Relaxed surfaces of SnMg23N16 (P1)

Miller indices refer to the conventional cell with roughly a = 8.6 Å, b = 8.6 Å, c = 8.6 Å, alpha = 70.5°, beta = 70.5°, gamma = 109.5°. A slab's termination, or an adsorbate's site, needn't be the most stable one. Unless it was free, the lattice is the bulk crystal's, which may come from another functional.

A (011) slab (46 Mg, 32 N and 2 Sn atoms), relaxed in r2SCAN with the first 32 atoms held:
80
Lattice="8.5894 0 0 -2.8694 8.1777 0 0 0 27.2889" pbc="T T F"
Mg 6.389 0.139 10.969
N 2.774 3.962 10.979
Mg -0.848 7.728 10.985
N 5.629 8.03 10.983
N 5.464 2 11.246
Mg 4.863 4.11 11.308
Mg 2.191 5.985 11.287
N 2.505 1.11 12.342
Mg 0.436 1.117 12.597
Mg -0.7 5.157 12.623
Mg 5.076 6.714 12.589
N 0.071 3.161 12.751
N 3.003 7.216 12.775
Mg 4.619 0.866 12.922
Mg 6.625 2.782 12.89
Mg 2.231 3.142 12.871
N 5.797 4.804 13.016
Mg 1.996 6.08 14.273
N -2.652 7.875 14.317
Sn -0.359 8.043 14.301
Mg 4.631 3.734 14.514
N 5.687 1.855 14.555
Mg 3.78 8.124 14.572
N -0.147 5.787 14.66
Mg 0.423 3.783 14.799
N 2.577 3.989 14.768
Mg 6.369 5.767 14.84
N 2.607 7.062 16.109
Mg 0.437 0.621 16.225
Mg 4.639 0.898 16.189
Mg 6.626 2.834 16.19
N 5.433 4.63 16.298
Sn 5.074 4.008 6.936
Mg 7.635 1.935 7.289
N 3.013 3.7 7.442
Mg -1.31 7.481 7.398
Mg 1.069 4.301 7.451
N 5.592 1.852 7.598
N -0.022 5.981 7.579
N 8.261 0.022 7.742
Mg 3.527 1.777 7.797
Mg 3.317 8.035 7.797
N -0.231 3.055 8.912
N 2.596 0.586 9.148
Mg 3.344 4.764 9.141
Mg -1.05 5.036 9.072
Mg 0.909 6.99 9.067
Mg 0.563 1.135 9.313
N 5.478 4.712 9.26
Mg 6.216 2.697 9.436
Mg 5.115 6.787 9.353
N 2.962 6.873 9.458
Mg 3.366 1.917 10.636
Mg 0.672 3.753 10.715
N 0.087 5.858 10.831
Mg 3.366 5.14 16.447
N 2.565 0.551 16.451
Mg 2.223 2.628 16.487
N 0.086 2.695 16.545
Mg 0.529 6.63 16.583
Mg 6.213 5.885 17.795
Mg 3.521 7.786 17.785
N 5.806 1.703 17.869
N 2.753 3.857 18.129
Mg 0.652 4.15 18.114
N 5.602 7.95 18.097
Mg 4.844 3.523 18.152
Mg 7.872 1.814 18.448
N -0.311 6.004 18.398
Mg -0.92 8.127 18.392
Mg 4.982 0.977 19.63
N 5.373 5.068 19.565
Mg 3.318 5.196 19.553
N 2.924 7.181 19.732
Mg 1.974 2.396 19.85
N 0.077 3.097 19.789
N 3.025 0.688 19.919
Mg 0.873 6.935 19.866
Mg 5.008 7.102 19.914
Mg -1.304 4.523 19.96

A (011) slab (46 Mg, 32 N and 2 Sn atoms), relaxed in r2SCAN with the first 33 atoms held:
80
Lattice="8.5894 0 0 -2.8694 8.1777 0 0 0 27.2764" pbc="T T F"
N 0.071 3.161 10.915
N 3.003 7.216 10.939
Mg 2.231 3.142 11.035
Mg 4.619 0.866 11.086
Mg 6.625 2.782 11.054
N 5.797 4.804 11.18
Mg 1.996 6.08 12.436
N -2.652 7.875 12.48
Sn -0.359 8.043 12.465
N 5.687 1.855 12.719
Mg 4.631 3.734 12.678
Mg 3.78 8.124 12.736
N -0.147 5.787 12.823
N 2.577 3.989 12.931
Mg 0.423 3.783 12.962
Mg 6.369 5.767 13.004
N 2.607 7.062 14.273
Mg 0.437 0.621 14.388
Mg 4.639 0.898 14.352
Mg 6.626 2.834 14.354
N 5.433 4.63 14.461
Mg 2.226 2.637 14.631
Mg 3.358 5.148 14.623
N 2.569 0.576 14.668
N 0.073 2.705 14.724
Mg 0.528 6.646 14.741
Mg 6.19 5.922 15.924
Mg 3.491 7.757 16.016
N 5.776 1.698 16.065
Mg 0.62 4.149 16.245
Mg 4.842 3.561 16.261
N 2.73 3.863 16.259
N 5.595 7.972 16.255
Mg 1.122 7.388 7.24
Mg 3.369 4.781 7.345
N 2.578 0.589 7.42
Mg 0.687 1.316 7.399
N -0.363 3.021 7.373
N 5.455 4.704 7.542
Mg -1.076 4.956 7.453
Mg 6.268 2.733 7.637
Mg 5.055 6.691 7.674
N 3.003 6.818 7.672
Mg 3.366 1.903 8.761
Mg 0.684 3.73 8.935
N 0.09 5.863 8.952
Mg 6.406 0.172 9.105
N 2.774 3.946 9.149
Mg -0.873 7.711 9.097
N 5.624 8.021 9.109
N 5.435 1.992 9.392
Mg 2.164 5.994 9.447
Mg 4.856 4.093 9.49
N 2.514 1.088 10.542
Mg 0.439 1.119 10.731
Mg -0.699 5.156 10.79
Mg 5.065 6.715 10.763
N -0.322 6.022 16.484
Mg 7.858 1.819 16.589
Mg -0.918 8.116 16.605
Mg 4.985 1.039 17.82
N 5.398 5.001 17.788
Mg 2.094 2.569 17.904
Mg 3.275 5.099 17.886
N 2.903 7.169 18.01
N 0.064 3.123 18.094
Mg 5.075 7.128 18.12
Mg -1.129 4.907 18.214
Mg 0.851 6.856 18.18
N 2.883 0.666 18.337
Mg 7.724 1.916 19.483
N 2.974 3.694 19.504
N 5.598 1.83 19.682
N -0.115 5.932 19.696
Mg 1.079 4.378 19.827
N 5.389 8.176 19.813
Mg 3.58 1.773 19.93
Sn 5.129 4.088 19.937
Mg -1.286 7.567 19.86
Mg 3.375 7.997 19.941

A (010) slab (46 Mg, 32 N and 2 Sn atoms), relaxed in r2SCAN with the first 31 atoms held:
80
Lattice="8.6386 0 0 2.8593 8.1812 0 0 0 27.4403" pbc="T T F"
Mg 1.971 0.034 11.144
N 3.001 1.932 11.203
N 8.778 5.965 11.164
Mg 4.004 3.808 11.251
N 2.78 7.906 11.424
Mg 6.626 6.104 11.53
Mg 9.272 8.042 11.47
Mg 4.001 0.953 12.814
Mg 6.442 3.12 12.843
N 2.851 4.83 12.773
Mg 2.018 2.798 12.88
N 5.571 7.458 12.915
N 8.609 3.129 12.956
Mg 8.255 1.076 13.062
Mg 9.337 5.181 13.103
Mg 3.572 6.767 13.1
N 6.069 0.956 13.211
Sn 6.608 5.849 14.229
N 3.206 2.008 14.526
Mg 3.775 4.074 14.522
Mg 2.25 0.17 14.741
Mg 9.586 7.679 14.722
N 3.021 8.003 14.75
N 5.925 3.758 14.881
Mg 8.124 3.612 15.016
Mg 5.296 1.776 15.059
N 8.771 5.783 15.054
N 5.794 6.77 16.172
Mg 8.232 1.046 16.397
Mg 2.48 2.596 16.379
Mg 3.552 6.695 16.371
Sn 9.296 1.98 7.225
Mg 7.767 4.56 7.349
Mg 9.499 8.12 7.517
N 8.967 6.167 7.578
Mg 3.997 3.346 7.673
N 5.875 3.987 7.763
N 2.981 8.057 7.794
N 2.727 1.74 7.974
Mg 2.302 5.985 7.978
Mg 5.019 7.919 8.056
Mg 6.461 2.733 9.279
N 8.606 2.729 9.254
Mg 5.268 5.226 9.28
Mg 8.118 6.739 9.318
N 6.044 0.653 9.443
N 3.17 4.704 9.361
Mg 4.008 0.98 9.589
Mg 1.999 2.918 9.588
Mg 8.202 0.701 9.654
N 6.023 7.156 9.682
Mg 8.216 3.924 10.929
Mg 2.238 5.876 10.88
N 6.054 4.062 11.005
N 6.128 0.517 16.525
N 3.27 4.631 16.522
N 9.032 2.956 16.744
Mg 5.414 4.651 16.696
Mg 9.865 4.957 16.7
Mg 7.873 6.878 16.661
Mg 5.418 7.945 17.905
Mg 5.235 1.707 17.983
N 3.26 8.081 18.028
N 3.084 1.8 18.254
Mg 7.852 3.996 18.299
N 8.852 5.889 18.344
Mg 9.851 7.779 18.344
Mg 3.594 3.851 18.515
Mg 0.972 1.911 18.625
N 5.793 3.697 18.554
N 5.72 0.624 19.757
Mg 7.79 6.894 19.762
Mg 3.665 7.05 19.775
N 5.783 7.166 19.85
N 8.669 3.09 19.968
Mg 9.947 4.667 20.031
Mg 5.33 5.136 19.992
Mg 3.672 0.94 20.06
Mg 6.868 2.255 20.149
N 3.268 5.11 20.056

A (1-10) slab (46 Mg, 32 N and 2 Sn atoms), relaxed in r2SCAN with the first 32 atoms held:
80
Lattice="8.5894 0 0 -2.8204 8.1652 0 0 0 27.245" pbc="T T F"
Mg 7.839 1.696 10.939
N 5.736 2.009 11.009
Mg 3.647 2.369 10.977
Mg 0.62 4.028 11.243
Mg 6.514 5.919 11.237
N -2.686 8 11.19
N 3.042 1.01 12.469
Mg 5.173 0.789 12.646
Mg 6.32 3.271 12.62
Mg 3.434 4.763 12.616
N -0.166 2.779 12.761
N 2.573 6.838 12.778
Mg 0.972 0.894 12.905
Sn 0.28 6.907 12.933
Mg 4.73 7.183 12.871
N 5.507 5.172 12.961
Mg 3.384 1.991 14.283
N 5.538 2.105 14.296
Mg 0.769 3.864 14.287
Mg -1.829 6.198 14.482
N 5.692 8.106 14.541
Mg 7.574 1.846 14.591
N 2.881 4.01 14.551
Mg 4.991 4.139 14.808
Mg 2.354 6.038 14.86
N 0.285 5.812 14.98
Mg 5.187 1.1 16.101
N 0.178 2.822 16.103
Mg 0.979 0.828 16.198
Mg 4.754 7.111 16.166
N 3.033 1.174 16.296
N 5.916 5.294 16.292
Mg 6.389 6.16 7.265
Mg 3.749 8.124 7.258
Mg 4.1 2.535 7.386
Mg 1.754 5.76 7.392
N -0.179 6.294 7.36
N 2.877 4.085 7.521
N -2.8 8.161 7.535
Mg 2.146 0.058 7.702
N 5.98 1.866 7.74
Mg -0.53 1.983 7.781
N 3.052 6.998 8.899
Mg 1.897 3.077 9.013
Mg 3.868 5.01 9.05
Mg -0.501 5.236 9.046
N 3.05 1.285 9.116
N 5.925 5.323 9.213
Mg 5.09 0.742 9.307
Mg 6.269 3.263 9.346
N -0.16 3.144 9.439
Mg 5.15 7.346 9.392
Mg 2.207 0.038 10.573
Mg 2.133 6.268 10.667
N 2.7 4.205 10.758
N 0.059 6.106 10.855
Mg 2.264 3.224 16.485
Mg -0.595 4.733 16.502
N 2.713 7.202 16.527
Mg 0.568 7.283 16.514
Mg 7.792 2.109 17.766
Mg 5.139 3.993 17.77
N 8.37 0.024 17.858
N 5.728 1.951 18.055
Mg 2.107 5.709 18.086
Mg -2.082 6.378 18.126
N 0.004 6.052 18.162
Mg 3.637 1.733 18.287
N 3.073 3.865 18.334
Mg 3.48 8.057 18.419
Mg -0.578 4.698 19.539
N 5.973 4.808 19.535
Mg 0.605 0.728 19.608
N -0.188 2.727 19.686
N 2.69 6.761 19.749
N 2.553 1.01 19.823
Mg 1.887 2.94 19.79
Mg 0.8 7.481 19.84
Mg 4.051 5.34 19.94
Sn 6.195 2.666 20.237

A (001) slab (46 Mg, 32 N and 2 Sn atoms), relaxed in r2SCAN with the first 33 atoms held:
80
Lattice="8.6665 0 0 -2.9725 8.2177 0 0 0 27.1549" pbc="T T F"
N 2.863 4.151 11.014
Mg 1.805 6.021 10.99
N 8.656 0.022 11.081
Mg 3.868 2.226 11.076
N -0.237 6.367 11.245
Mg 6.248 6.202 11.279
Mg 3.564 8.116 11.329
N 2.693 1.19 12.541
Mg 6.286 2.936 12.631
Mg 3.882 5.09 12.615
Mg 1.879 3.205 12.653
N -0.188 2.903 12.785
Mg 0.603 0.832 12.947
Mg -0.596 4.979 12.858
N 2.614 6.917 12.891
Mg 0.483 7.516 12.901
N 5.932 5.057 12.98
N 3.191 3.893 14.175
Mg 6.386 0.094 14.291
Mg 3.661 1.884 14.262
N 5.792 2.112 14.529
N -0.185 6.377 14.51
Mg -2.264 6.559 14.471
N 8.473 0.211 14.759
Mg -0.772 2.32 14.787
Mg 5.198 4.143 14.798
Sn 2.014 5.792 14.804
Mg 2.26 3.436 16.122
Mg -0.617 4.98 16.15
N 2.665 7.554 16.159
N 3.05 1.398 16.297
N 5.883 5.48 16.274
Mg 0.403 7.575 16.268
Sn 7.865 1.776 7.028
Mg 0.579 4.214 7.256
Mg -2.182 6.162 7.384
Mg 3.917 2.732 7.522
N -2.762 8.159 7.474
N 5.824 2.001 7.632
N -0.083 6.235 7.6
Mg 2.259 0.052 7.81
N 2.629 4.323 7.786
Mg 1.986 6.316 7.867
Mg 5.164 0.78 9.139
N -0.192 3.283 9.086
N 3.082 1.358 9.176
Mg 6.35 3.308 9.186
Mg 5.041 7.537 9.182
N 5.894 5.411 9.266
Mg 1.868 3.144 9.373
Mg 3.843 5.082 9.385
Mg -0.592 5.368 9.464
N 2.972 7.087 9.529
Mg 2.117 0.171 10.714
N 5.941 1.921 10.844
Mg -0.54 2.109 10.795
Mg 0.994 1.049 16.421
Mg 5.241 1.395 16.466
N 0.138 3.025 16.491
Mg 4.732 7.337 16.466
Mg 2.265 6.213 17.719
Mg 4.972 4.321 17.768
N 0.104 6.094 17.843
N 0.037 0.086 18.1
Mg 7.65 1.969 18.054
N 2.836 4.179 18.08
Mg -1.927 6.407 18.127
Mg 3.379 2.155 18.295
N 5.588 2.332 18.317
Mg 0.719 4.06 18.392
N 5.476 5.387 19.532
Mg 4.658 7.294 19.527
Mg 0.519 7.116 19.598
Mg 5.141 0.834 19.719
N -0.216 2.863 19.727
N 2.651 7.015 19.664
N 3.075 0.847 19.8
Mg 1.107 1.303 19.763
Mg 6.644 3.731 19.872
Mg 3.425 5.06 19.869

A (101) slab (46 Mg, 32 N and 2 Sn atoms), relaxed in r2SCAN with the first 33 atoms held:
80
Lattice="8.5894 0 0 2.8996 8.2436 0 0 0 27.1619" pbc="T T F"
N 5.872 0.779 10.89
Mg 6.222 2.845 10.929
N 3.007 4.898 10.909
Mg 5.1 5.417 11.014
N 8.377 2.975 11.091
Mg 7.99 6.987 11.054
Mg 2.286 6.233 12.341
N 2.643 1.98 12.418
Mg 4.951 8.13 12.405
N 5.652 3.977 12.588
Mg 7.795 4.46 12.645
N 8.529 0.04 12.664
Mg 3.579 3.812 12.662
Mg 6.419 0.198 12.904
Mg 9.157 2.101 12.946
N 8.803 6.326 12.868
N 3.147 5.329 14.216
Mg 3.4 1.371 14.272
Mg 6.327 2.757 14.299
N 8.406 3.371 14.42
Sn 5.44 5.427 14.353
N 5.435 7.747 14.437
Mg 7.549 7.123 14.519
Mg 9.58 5.235 14.56
Mg 3.366 7.53 14.571
N 5.494 0.899 14.65
Mg 9.291 2.218 15.902
Mg 3.367 4.15 15.977
N 5.498 3.885 16.08
N 2.804 2.121 16.208
Mg 7.569 4.32 16.198
N 8.617 6.214 16.198
Mg 9.555 8.119 16.156
Sn 7.99 1.114 6.932
Mg 3.763 6.678 7.174
Mg 9.154 5.327 7.313
Mg 3.925 0.813 7.416
N 5.896 1.287 7.359
N 8.367 3.345 7.506
N 5.572 7.483 7.472
Mg 1.788 3.058 7.634
N 2.6 5.006 7.634
Mg 6.305 3.224 7.671
Mg 6.476 6.301 8.796
Mg 6.233 0.039 8.94
N 11.264 8.124 8.902
Mg 1.838 0.153 9.118
N 2.871 2.065 9.063
Mg 3.844 3.983 9.06
N 8.578 6.203 9.127
N 5.879 4.295 9.351
Mg 10.714 6.093 9.405
Mg 8.042 4.164 9.47
Mg 1.842 3.077 10.745
N 5.893 7.348 10.725
Mg 8.038 0.857 10.752
Mg 3.828 1.142 10.782
N 0.107 0.189 16.401
Mg 2.254 0.08 16.488
Mg 4.888 1.908 16.541
N 8.7 3.257 17.724
Mg 5.146 4.965 17.808
Mg 9.553 5.281 17.846
Mg 7.587 7.231 17.855
N 5.845 0.757 18.034
N 3.007 4.942 17.96
Mg 7.918 1.311 18.119
Mg 2.194 2.885 18.071
Mg 3.396 7.022 18.092
N 5.53 7.117 18.228
Mg 5.047 2.081 19.413
Mg 7.754 4 19.393
N 8.336 6.023 19.44
N 8.547 0.041 19.617
N 5.693 4.13 19.657
Mg 9.581 7.62 19.739
Mg 1.901 0.576 19.751
N 3.059 2.226 19.766
Mg 3.598 4.185 19.897
Mg 6.335 6.088 19.9

A (100) slab (46 Mg, 32 N and 2 Sn atoms), relaxed in r2SCAN with the first 34 atoms held:
80
Lattice="8.6386 0 0 -2.9749 8.2168 0 0 0 27.3293" pbc="T T F"
N -0.024 6.073 10.95
N 5.803 2.179 10.954
Mg -2.175 6.543 11.038
N 3.073 4.05 11.214
Mg 6.362 0.111 11.267
Mg 3.651 1.935 11.259
Sn 0.658 7.7 12.416
Mg 0.597 0.922 12.631
Mg -0.562 4.98 12.638
N 5.941 5.095 12.551
N -0.195 2.944 12.756
N 2.821 6.956 12.78
Mg 6.297 2.974 12.896
Mg 1.856 3.343 12.879
Mg 3.907 5.156 12.916
N 2.596 1.433 13.131
Mg 6.241 6.288 14.236
N -0.155 6.497 14.198
Mg 3.636 8.208 14.242
N 0.046 0.132 14.534
Mg 3.885 2.375 14.521
N 2.885 4.259 14.542
Mg 1.916 6.142 14.551
N 5.954 2.034 14.726
Mg 2.134 0.318 14.83
Mg -0.499 2.224 14.753
N 3.041 7.186 16.045
Mg 1.903 3.259 16.142
Mg -0.534 5.504 16.11
Mg 3.888 5.175 16.18
N 5.95 5.545 16.222
N 3.09 1.439 16.301
Mg 5.18 0.863 16.373
Mg 6.327 3.454 16.4
Mg 3.544 2.213 7.294
Mg 0.856 4.166 7.287
Mg 7.505 1.777 7.44
N 5.57 2.369 7.422
Mg -1.685 6.788 7.429
N 0.012 0.091 7.556
N 2.895 4.226 7.562
N 0.208 6.079 7.745
Mg 5.016 4.295 7.771
Mg 2.303 6.229 7.777
N 0.16 3.021 8.903
Mg 1.002 1.037 9.073
Mg 5.244 1.315 9.116
Mg 4.727 7.293 9.064
N 3.06 1.356 9.205
N 5.91 5.512 9.18
Mg -0.702 4.917 9.278
Mg 2.28 3.375 9.412
N 2.664 7.39 9.444
Mg 0.5 7.499 9.371
Mg -0.74 2.343 10.708
Mg 5.166 4.18 10.664
N 8.508 0.221 10.818
Mg 2.171 5.872 10.883
Mg 5.14 7.594 16.446
N -0.165 3.395 16.465
Mg 2.116 6.489 17.73
Mg 2.325 0.159 17.761
N 2.705 4.363 17.84
Mg 7.859 1.927 18.026
N 5.781 2.152 18.001
N 0.001 6.314 18.009
Mg 3.705 2.511 18.083
Mg -2.075 6.036 18.242
N 0.251 0.072 18.316
Mg 0.601 4.293 18.334
N 3.15 0.977 19.522
Mg 5.243 0.932 19.61
Mg 3.501 5.088 19.59
N -0.176 3.038 19.708
N 2.704 7.088 19.675
Mg 4.754 7.324 19.726
N 5.524 5.345 19.821
Mg 0.604 7.176 19.831
Mg 1.231 1.566 19.853
Sn 6.438 3.457 20.285
